Relaxed crystal structures

Mg6NiTe2 (P-62m), relaxed in r2SCAN+rVV10:
{"group": "P-62m", "cell": {"a": 7.471, "c": 4.091}, "sites": [["Mg", "3f", 0.3516, 0, 0], ["Mg", "3g", 0.7745, 0, 0.5], ["Ni", "1a", 0, 0, 0], ["Te", "2d", "1/3", "2/3", 0.5]]}

Tb2MgNi2 (P4/mbm), relaxed in r2SCAN+rVV10:
{"group": "P4/mbm", "cell": {"a": 7.318, "c": 3.694}, "sites": [["Tb", "4g", 0.1732, 0.6732, 0], ["Mg", "2b", 0, 0, 0.5], ["Ni", "4h", 0.3808, 0.8808, 0.5]]}

Tb2MgNi2 (P4/mbm), relaxed in vdW-DF-cx:
{"group": "P4/mbm", "cell": {"a": 7.29, "c": 3.675}, "sites": [["Tb", "4g", 0.1705, 0.6705, 0], ["Mg", "2b", 0, 0, 0.5], ["Ni", "4h", 0.3779, 0.8779, 0.5]]}

Tb3Ni13B2 (P6/mmm), relaxed in r2SCAN+rVV10:
{"group": "P6/mmm", "cell": {"a": 4.889, "c": 10.767}, "sites": [["Tb", "1a", 0, 0, 0], ["Tb", "2e", 0, 0, 0.3273], ["Ni", "3g", 0.5, 0, 0.5], ["Ni", "4h", "1/3", "2/3", 0.3199], ["Ni", "6i", 0.5, 0, 0.1344], ["B", "2c", "1/3", "2/3", 0]]}

Ni6SbTe2 (I4mm), relaxed in r2SCAN+rVV10:
{"group": "I4mm", "cell": {"a": 3.774, "c": 18.871}, "sites": [["Ni", "2a", 0, 0, 0], ["Ni", "2a", 0, 0, 0.3087], ["Ni", "4b", 0, 0.5, 0.0925], ["Ni", "4b", 0, 0.5, 0.4061], ["Sb", "2a", 0, 0, 0.4986], ["Te", "2a", 0, 0, 0.1768], ["Te", "2a", 0, 0, 0.8155]]}

Ni6SbTe2 (I-4m2), relaxed in r2SCAN+rVV10:
{"group": "I-4m2", "cell": {"a": 3.894, "c": 18.728}, "sites": [["Ni", "2a", 0, 0, 0], ["Sb", "2b", 0, 0, 0.5], ["Ni", "2c", 0, 0.5, 0.25], ["Ni", "4f", 0, 0.5, 0.0877], ["Ni", "4f", 0, 0.5, 0.9115], ["Te", "4e", 0, 0, 0.1722]]}

Er2NiIn2Sn4 (Cmmm), relaxed in r2SCAN+rVV10:
{"group": "Cmmm", "cell": {"a": 4.286, "b": 22.486, "c": 4.338}, "sites": [["Er", "4i", 0, 0.1797, 0], ["Ni", "2c", 0.5, 0, 0.5], ["In", "4j", 0, 0.0699, 0.5], ["Sn", "4i", 0, 0.4317, 0], ["Sn", "4j", 0, 0.2959, 0.5]]}

NiIn4Sn4 (Cmmm), relaxed in r2SCAN+rVV10:
{"group": "Cmmm", "cell": {"a": 4.312, "b": 23.621, "c": 4.344}, "sites": [["In", "4i", 0, 0.172, 0], ["Ni", "2c", 0.5, 0, 0.5], ["In", "4j", 0, 0.0676, 0.5], ["Sn", "4i", 0, 0.4353, 0], ["Sn", "4j", 0, 0.2965, 0.5]]}

Ni6Sn2Sb (I4mm), relaxed in r2SCAN+rVV10:
{"group": "I4mm", "cell": {"a": 3.645, "c": 19.7}, "sites": [["Ni", "2a", 0, 0, 0], ["Ni", "2a", 0, 0, 0.3106], ["Ni", "4b", 0, 0.5, 0.0927], ["Ni", "4b", 0, 0.5, 0.4063], ["Sb", "2a", 0, 0, 0.4995], ["Sn", "2a", 0, 0, 0.1831], ["Sn", "2a", 0, 0, 0.8119]]}
